Relaxed structures: C2/m BiSe2(100) on Ia-3 Mg3P2(110)

4 cells of BiSe2(100) on 2 of Mg3P2(110), with [001] along [001]; the film is strained by +1.7% and −1.4% in the plane and +0.0% along its normal. The learned potential PET-MAD placed the film on the substrate, for up to three pairs of terminations. DFT then relaxed up to 6 Å on each side of the interface, with the rest of the substrate held and the rest of the film rigid, and the same atoms of each slab alone.

The interface (64 Bi, 120 Mg, 80 P and 128 Se atoms), relaxed in r2SCAN+rVV10:
392
Lattice="6.91 9.7722 0 -13.82 9.7722 0 0 0 60.48" pbc="T T F"
P -8.395 6.042 6.722
P 1.97 6.042 6.722
P -1.824 8.316 6.91
P -5.279 18.088 6.91
Mg -7.907 10.848 7.011
Mg 2.458 10.848 7.011
P -8.902 13.149 6.987
P 1.463 13.149 6.987
P -1.976 1.398 7.143
Mg -5.966 5.837 7.107
Mg -4.086 9.114 7.106
Mg 6.279 9.114 7.106
P -5.431 11.17 7.143
Mg -9.421 15.609 7.107
Mg -0.38 6.368 7.253
Mg -3.835 16.14 7.253
Mg 2.368 3.721 7.373
Mg -1.087 13.493 7.373
Mg -3.045 3.669 7.47
Mg -6.5 13.441 7.47
Mg -11.23 9.647 8.748
Mg -0.865 9.647 8.748
Mg -7.958 7.288 8.855
Mg 2.407 7.288 8.855
P -5.291 7.511 8.862
P 5.074 7.511 8.862
Mg -0.622 2.533 9.032
Mg -4.077 12.305 9.032
P -1.613 4.895 9.076
Mg -2.764 7.211 9.055
P -8.682 9.751 9.122
P 1.684 9.751 9.122
P -5.068 14.667 9.076
Mg -6.219 16.983 9.055
P -11.965 12.056 9.329
P -1.6 12.056 9.329
Mg -6.133 9.912 9.366
Mg 4.232 9.912 9.366
Mg -9.35 12.225 9.369
Mg 1.015 12.225 9.369
P -1.575 8.423 11.036
P -5.03 18.195 11.036
Mg -2.82 3.701 11.088
Mg -5.83 6.312 11.06
Mg -6.275 13.473 11.088
Mg -9.285 16.084 11.06
P -1.575 1.45 11.228
Mg -0.594 6.023 11.174
P -8.458 6.345 11.227
P 1.907 6.345 11.227
P -5.03 11.222 11.228
Mg -4.049 15.795 11.174
Mg 2.387 3.877 11.314
Mg -1.068 13.649 11.314
P -5.334 3.797 11.416
Mg -9.437 8.777 11.373
Mg 0.928 8.777 11.373
Mg -12.872 10.724 11.382
Mg -2.507 10.724 11.382
P -8.789 13.569 11.416
P -1.891 5.002 13.133
Mg -2.626 7.52 13.111
Mg -5.944 9.771 13.057
Mg 4.421 9.771 13.057
P -5.346 14.774 13.133
Mg -6.081 17.292 13.111
P 1.728 2.443 13.333
P -5.183 7.329 13.333
P 5.183 7.329 13.333
Mg -9.536 11.928 13.278
Mg 0.829 11.928 13.278
P -1.728 12.215 13.333
Mg -0.829 2.73 13.387
Mg -4.284 12.502 13.387
P -8.474 9.657 13.532
P 1.891 9.657 13.532
Mg -4.421 4.887 13.608
Mg -7.739 7.138 13.554
Mg 2.626 7.138 13.554
Mg -7.876 14.659 13.608
P -1.564 1.106 15.248
P -5.019 10.878 15.248
Mg 2.489 3.903 15.31
Mg -0.966 5.868 15.311
Mg -0.966 13.675 15.31
Mg -4.421 15.641 15.311
P -1.891 8.32 15.448
Mg -12.765 10.787 15.364
Mg -2.4 10.787 15.364
P -8.801 13.206 15.448
P 1.564 13.206 15.448
P -5.346 18.092 15.448
Mg -9.76 8.662 15.532
Mg 0.605 8.662 15.532
P -8.801 6.223 15.648
P 1.564 6.223 15.648
Mg -4.51 8.374 15.585
Mg 5.855 8.374 15.585
Mg -7.515 10.977 15.587
Mg 2.85 10.977 15.587
Mg -1.055 2.413 17.343
Mg -4.284 4.79 17.288
Mg -4.51 12.185 17.343
Mg -7.739 14.562 17.288
P 1.564 2.558 17.364
P -1.891 12.331 17.364
Mg -7.515 7.458 17.509
Mg 2.85 7.458 17.509
P -1.728 4.886 17.564
P -8.638 9.772 17.564
P 1.728 9.772 17.564
Mg -9.76 12.087 17.619
Mg 0.605 12.087 17.619
P -5.183 14.658 17.564
Mg 0.829 4.982 17.84
P -5.019 7.214 17.764
Mg -2.4 7.36 17.785
Mg -2.626 14.755 17.84
P -8.474 16.986 17.764
Mg -5.855 17.132 17.785
P -5.019 3.549 19.48
Mg -9.76 8.568 19.541
Mg 0.605 8.568 19.541
Mg -12.765 11.17 19.543
Mg -2.4 11.17 19.543
P -8.474 13.322 19.48
Mg -7.515 10.882 19.596
Mg 2.85 10.882 19.596
P -1.564 1.452 19.68
P -8.474 6.338 19.68
P 1.891 6.338 19.68
P -5.019 11.225 19.68
Mg -2.489 3.904 19.817
Mg -5.944 5.869 19.818
Mg -4.51 8.757 19.764
Mg 5.855 8.757 19.764
Mg -5.944 13.676 19.817
Mg -9.399 15.642 19.818
P -12.256 8.666 19.88
P -1.891 8.666 19.88
Mg 1.015 4.87 21.512
P 1.523 9.872 21.549
Mg 0.734 12.381 21.483
Mg -2.518 14.662 21.506
P -8.793 9.902 21.592
Mg -9.501 12.422 21.625
Mg -6.069 16.782 21.725
Mg -2.637 7.06 21.75
P -5.16 7.345 21.846
Mg 2.626 7.617 21.849
Mg -7.703 7.652 21.838
P -12.067 12.205 21.82
P -1.795 12.199 21.828
P -8.639 17.093 21.783
Mg -0.776 2.305 21.947
P -1.52 4.816 21.966
P -5.043 14.508 22.024
Mg -11.299 9.758 22.069
Mg -0.989 9.774 22.098
Mg -4.373 11.977 22.059
Mg 2.548 10.79 23.589
P 1.893 5.972 23.698
P -8.413 6.063 23.692
Mg 6.042 8.826 23.674
P 1.572 13.214 23.737
Mg -9.313 15.636 23.79
P -1.871 1.348 23.947
Mg -2.876 3.773 23.863
Mg -5.821 5.911 23.895
Mg -4.403 8.812 23.891
Mg -8.067 10.67 23.915
P -5.3 18.052 23.885
Mg -0.563 6.135 24.016
P -1.89 8.327 23.973
P -8.891 13.177 24.031
Mg -6.378 13.444 24.028
Mg -1.035 13.369 23.979
Mg -3.97 15.874 24.004
Mg 2.368 3.481 24.109
P -5.512 11.018 24.139
P 5.077 7.505 25.686
P 1.77 9.618 25.773
Mg -0.678 2.523 25.864
P -1.787 4.805 25.89
Mg 2.454 7.05 25.893
Mg -8.07 7.409 25.858
P -5.451 7.518 25.932
Mg -11.309 9.538 25.912
Mg -0.78 9.588 25.86
Mg -4.025 12.075 25.886
P -5.012 14.516 25.863
Mg -6.287 16.74 25.88
Mg 4.257 9.872 26.002
P -1.502 12.023 26.043
Mg 1.093 12.188 25.956
P -8.869 9.759 26.132
Mg -2.612 7.174 26.161
P -12.062 11.944 26.295
Mg -9.451 12.472 26.543
Mg -6.536 10.304 26.724
Se 3.122 5.231 27.674
Se -4.465 6.943 27.938
Se -4.245 10.286 27.881
Se -1.903 1.443 28.034
Se -0.803 8.11 27.998
Se -1.739 15.75 27.954
Se -5.53 18.051 27.977
Se -7.436 12.427 28.189
Bi -2.501 4.192 28.321
Se 1.64 12.909 28.283
Bi 4.804 7.131 28.446
Bi -5.568 14.314 28.427
Bi 1.366 9.801 28.547
Bi -1.353 12.923 28.49
Bi 1.034 1.477 28.725
Se 0.293 4.402 29.288
Se -4.014 12.151 29.343
Se -10.129 10.835 29.583
Bi -10.196 7.458 29.837
Se -7.444 8.44 29.802
Bi -6.121 5.971 29.957
Se -0.869 10.476 30.201
Se 2.581 7.795 30.307
Se -7.826 15.235 30.38
Se 3.504 9.793 31.243
Se -3.51 14.733 31.211
Se -6.83 17.186 31.293
Se -3.861 6.841 31.43
Se 0.091 12.341 31.392
Se -0.292 4.385 31.594
Se -10.673 11.698 31.74
Se -7.201 9.306 31.975
Bi 2.542 4.787 32.209
Bi -0.851 7.213 32.239
Bi -4.323 9.543 32.183
Bi -7.825 12.194 32.25
Se -0.215 0.874 32.819
Se -3.658 3.317 32.819
Se -10.588 8.245 32.844
Se -7.129 5.776 32.865
Bi 5.156 8.47 33.37
Bi 1.701 10.913 33.37
Bi -1.754 13.356 33.37
Bi -5.209 15.799 33.37
Se 1.758 7.347 33.526
Se -1.697 9.79 33.526
Se -5.152 12.233 33.526
Se -8.607 14.676 33.526
Se 1.785 3.745 34.6
Se -1.67 6.188 34.6
Se -5.125 8.631 34.6
Se -8.58 11.074 34.6
Bi -1.606 2.625 34.753
Bi -5.061 5.068 34.753
Bi -8.516 7.511 34.753
Bi -11.971 9.954 34.753
Se 3.785 10.207 35.305
Se 0.331 12.65 35.305
Se -3.125 15.093 35.305
Se -6.58 17.536 35.305
Bi 0.998 6.277 35.916
Bi -2.458 8.72 35.916
Bi -5.912 11.163 35.916
Bi -9.368 13.606 35.916
Se 3.884 6.721 36.258
Se 0.429 9.164 36.258
Se -3.027 11.607 36.258
Se -6.482 14.05 36.258
Se 0.01 1.22 36.892
Se -3.445 3.663 36.892
Se -6.9 6.106 36.892
Se -10.355 8.549 36.892
Se 1.248 2.986 37.889
Se -2.207 5.429 37.889
Se -5.662 7.872 37.889
Se -9.117 10.315 37.889
Se 4.283 7.245 38.521
Se 0.828 9.688 38.521
Se -2.627 12.131 38.521
Se -6.082 14.574 38.521
Bi 3.715 10.131 38.867
Bi 0.26 12.574 38.867
Bi -3.195 15.017 38.867
Bi -6.65 17.46 38.867
Se 0.931 6.206 39.473
Se -2.524 8.649 39.473
Se -5.979 11.092 39.473
Se -9.434 13.535 39.473
Bi -0.585 4.016 40.027
Bi -4.04 6.459 40.027
Bi -7.495 8.902 40.027
Bi -10.95 11.345 40.027
Se -0.528 0.45 40.183
Se -3.983 2.894 40.183
Se -7.438 5.337 40.183
Se -10.893 7.78 40.183
Se 2.955 9.064 41.257
Se -0.5 11.507 41.257
Se -3.955 13.95 41.257
Se -7.41 16.393 41.257
Bi 3.019 5.5 41.41
Bi -0.436 7.943 41.41
Bi -3.891 10.386 41.41
Bi -7.346 12.829 41.41
Se 1.5 3.311 41.962
Se -1.955 5.754 41.962
Se -5.41 8.197 41.962
Se -8.865 10.64 41.962
Bi 5.622 9.153 42.573
Bi 2.167 11.596 42.573
Bi -1.288 14.039 42.573
Bi -4.743 16.482 42.573
Se -1.857 2.267 42.915
Se -5.312 4.71 42.915
Se -8.767 7.153 42.915
Se -12.222 9.596 42.915
Se 1.179 6.539 43.549
Se -2.276 8.982 43.549
Se -5.731 11.425 43.549
Se -9.186 13.868 43.549
Se 2.418 8.304 44.546
Se -1.037 10.748 44.546
Se -4.492 13.191 44.546
Se -7.947 15.634 44.546
Se -1.457 2.792 45.178
Se -4.912 5.235 45.178
Se -8.367 7.678 45.178
Se -11.822 10.121 45.178
Bi 1.429 3.234 45.524
Bi -2.026 5.677 45.524
Bi -5.481 8.12 45.524
Bi -8.936 10.563 45.524
Se 5.556 9.082 46.131
Se 2.101 11.525 46.131
Se -1.354 13.968 46.131
Se -4.809 16.411 46.131
Bi 4.04 6.892 46.684
Bi 0.585 9.335 46.684
Bi -2.87 11.778 46.684
Bi -6.325 14.221 46.684
Se 0.642 5.769 46.84
Se -2.813 8.212 46.84
Se -6.268 10.655 46.84
Se -9.723 13.098 46.84
Se 0.67 2.167 47.914
Se -2.785 4.61 47.914
Se -6.24 7.053 47.914
Se -9.695 9.496 47.914
Bi 4.189 10.819 48.068
Bi 0.734 13.262 48.068
Bi -2.722 15.705 48.068
Bi -6.177 18.148 48.068
Se 2.623 8.647 48.59
Se -0.832 11.09 48.59
Se -4.287 13.533 48.59
Se -7.742 15.977 48.59
Bi -0.052 4.756 49.315
Bi -3.507 7.199 49.315
Bi -6.962 9.643 49.315
Bi -10.417 12.086 49.315
Se 2.803 5.155 49.688
Se -0.652 7.598 49.688
Se -4.107 10.041 49.688
Se -7.562 12.485 49.688
Se 5.736 9.309 50.176
Se 2.281 11.752 50.176
Se -1.174 14.195 50.176
Se -4.629 16.638 50.176
Se -0.399 1.609 51.184
Se -3.854 4.053 51.184
Se -7.309 6.495 51.184
Se -10.764 8.939 51.184
Se 3.408 6.034 51.821
Se -0.047 8.477 51.821
Se -3.502 10.92 51.821
Se -6.957 13.363 51.821
Bi 2.883 8.977 51.996
Bi -0.572 11.42 51.996
Bi -4.027 13.863 51.996
Bi -7.482 16.306 51.996
Se 0.026 4.369 52.598
Se -3.429 6.812 52.598
Se -6.884 9.255 52.598
Se -10.339 11.698 52.598
Bi -2.011 2.913 53.034
Bi -5.466 5.356 53.034
Bi -8.921 7.799 53.034
Bi -12.376 10.242 53.034
Se 4.932 8.211 53.772
Se 1.477 10.654 53.772
Se -1.978 13.097 53.772
Se -5.433 15.54 53.772

The strained slab of C2/m BiSe2(100) alone (64 Bi and 128 Se atoms), relaxed in r2SCAN+rVV10:
192
Lattice="6.91 9.7722 0 -13.82 9.7722 0 0 0 40.32" pbc="T T F"
Se 4.09 7.719 6.749
Se -5.772 18.734 7.193
Se -1.515 1.626 7.377
Se -4.134 10.773 7.437
Bi 1.589 8.256 7.583
Se 1.64 10.912 7.615
Bi 1.266 1.853 7.718
Se -4.262 4.566 7.889
Se -1.121 15.021 7.966
Bi -6.403 13.696 8.209
Bi -0.883 11.561 8.537
Bi 5.667 8.893 8.565
Se -3.795 8.855 8.729
Se -8.236 12.03 8.778
Se -0.291 4.615 9.169
Se -1.432 8.958 9.236
Se -4.077 12.443 9.196
Bi -2.637 3.139 9.392
Bi -2.828 16.538 9.398
Se -7.356 8.146 9.661
Bi -6.022 5.313 9.88
Se -11.566 10.425 9.879
Se -7.736 15.088 10.142
Se 1.997 7.945 10.244
Se 3.415 9.719 10.93
Se 0.091 12.402 10.928
Se -6.742 17.089 11.012
Se -3.523 14.605 11.152
Se -3.782 6.868 11.408
Se -0.257 4.481 11.536
Se -7.286 9.258 11.734
Se -10.8 11.707 11.734
Bi -7.924 12.135 11.893
Bi -1.079 7.258 12.036
Bi -4.368 9.606 12.04
Bi 2.568 4.907 12.128
Se -0.299 0.906 12.629
Se -3.699 3.342 12.658
Se -7.149 5.795 12.745
Se -10.584 8.222 12.682
Bi 5.148 8.479 13.205
Bi 1.693 10.922 13.205
Bi -1.762 13.365 13.205
Bi -5.217 15.808 13.205
Se 1.75 7.357 13.361
Se -1.705 9.8 13.361
Se -5.16 12.243 13.361
Se -8.615 14.686 13.361
Se 1.778 3.755 14.435
Se -1.677 6.198 14.435
Se -5.132 8.641 14.435
Se -8.587 11.084 14.435
Bi -1.613 2.634 14.589
Bi -5.068 5.077 14.589
Bi -8.523 7.52 14.589
Bi -11.978 9.963 14.589
Se 3.778 10.217 15.14
Se 0.323 12.66 15.14
Se -3.132 15.103 15.14
Se -6.587 17.546 15.14
Bi 0.99 6.286 15.752
Bi -2.465 8.73 15.752
Bi -5.92 11.173 15.752
Bi -9.375 13.616 15.752
Se 3.876 6.73 16.093
Se 0.421 9.173 16.093
Se -3.034 11.616 16.093
Se -6.489 14.059 16.093
Se 0.002 1.23 16.727
Se -3.453 3.673 16.727
Se -6.908 6.116 16.727
Se -10.363 8.559 16.727
Se 1.241 2.995 17.724
Se -2.214 5.438 17.724
Se -5.669 7.881 17.724
Se -9.124 10.325 17.724
Se 4.276 7.255 18.356
Se 0.821 9.698 18.356
Se -2.634 12.141 18.356
Se -6.089 14.584 18.356
Bi 3.707 10.14 18.703
Bi 0.252 12.583 18.703
Bi -3.203 15.026 18.703
Bi -6.658 17.469 18.703
Se 0.924 6.215 19.309
Se -2.531 8.659 19.309
Se -5.986 11.102 19.309
Se -9.441 13.545 19.309
Bi -0.592 4.026 19.863
Bi -4.047 6.469 19.863
Bi -7.502 8.912 19.863
Bi -10.957 11.355 19.863
Se -0.535 0.46 20.019
Se -3.99 2.903 20.019
Se -7.445 5.346 20.019
Se -10.9 7.789 20.019
Se 2.948 9.073 21.093
Se -0.507 11.516 21.093
Se -3.962 13.959 21.093
Se -7.417 16.402 21.093
Bi 3.011 5.51 21.246
Bi -0.444 7.953 21.246
Bi -3.899 10.396 21.246
Bi -7.354 12.839 21.246
Se 1.493 3.32 21.797
Se -1.962 5.763 21.797
Se -5.417 8.206 21.797
Se -8.872 10.649 21.797
Bi 5.615 9.162 22.409
Bi 2.16 11.605 22.409
Bi -1.295 14.048 22.409
Bi -4.75 16.491 22.409
Se -1.864 2.277 22.751
Se -5.319 4.72 22.751
Se -8.774 7.163 22.751
Se -12.229 9.606 22.751
Se 1.172 6.548 23.384
Se -2.283 8.992 23.384
Se -5.738 11.435 23.384
Se -9.193 13.878 23.384
Se 2.41 8.314 24.381
Se -1.045 10.757 24.381
Se -4.5 13.2 24.381
Se -7.955 15.643 24.381
Se -1.465 2.801 25.014
Se -4.92 5.244 25.014
Se -8.375 7.687 25.014
Se -11.83 10.13 25.014
Bi 1.422 3.244 25.36
Bi -2.033 5.687 25.36
Bi -5.488 8.13 25.36
Bi -8.943 10.573 25.36
Se 5.549 9.091 25.966
Se 2.094 11.534 25.966
Se -1.361 13.977 25.966
Se -4.816 16.42 25.966
Bi 4.033 6.902 26.52
Bi 0.578 9.345 26.52
Bi -2.877 11.788 26.52
Bi -6.332 14.231 26.52
Se 0.634 5.779 26.676
Se -2.821 8.222 26.676
Se -6.276 10.665 26.676
Se -9.731 13.108 26.676
Se 0.662 2.177 27.75
Se -2.793 4.62 27.75
Se -6.248 7.063 27.75
Se -9.703 9.506 27.75
Bi 4.181 10.829 27.903
Bi 0.726 13.272 27.903
Bi -2.729 15.715 27.903
Bi -6.184 18.158 27.903
Se 2.615 8.657 28.425
Se -0.84 11.1 28.425
Se -4.295 13.543 28.425
Se -7.75 15.986 28.425
Bi -0.059 4.766 29.151
Bi -3.515 7.209 29.151
Bi -6.97 9.652 29.151
Bi -10.425 12.095 29.151
Se 2.796 5.165 29.524
Se -0.659 7.608 29.524
Se -4.114 10.051 29.524
Se -7.569 12.494 29.524
Se 5.729 9.318 30.011
Se 2.273 11.762 30.011
Se -1.182 14.205 30.011
Se -4.637 16.648 30.011
Se -0.407 1.619 31.019
Se -3.862 4.062 31.019
Se -7.317 6.505 31.019
Se -10.772 8.948 31.019
Se 3.401 6.043 31.656
Se -0.054 8.486 31.656
Se -3.509 10.929 31.656
Se -6.964 13.372 31.656
Bi 2.875 8.986 31.832
Bi -0.58 11.429 31.832
Bi -4.035 13.872 31.832
Bi -7.49 16.315 31.832
Se 0.018 4.378 32.433
Se -3.437 6.821 32.433
Se -6.892 9.264 32.433
Se -10.347 11.707 32.433
Bi -2.019 2.922 32.869
Bi -5.474 5.366 32.869
Bi -8.929 7.809 32.869
Bi -12.384 10.252 32.869
Se 4.925 8.22 33.608
Se 1.47 10.663 33.608
Se -1.985 13.106 33.608
Se -5.44 15.55 33.608
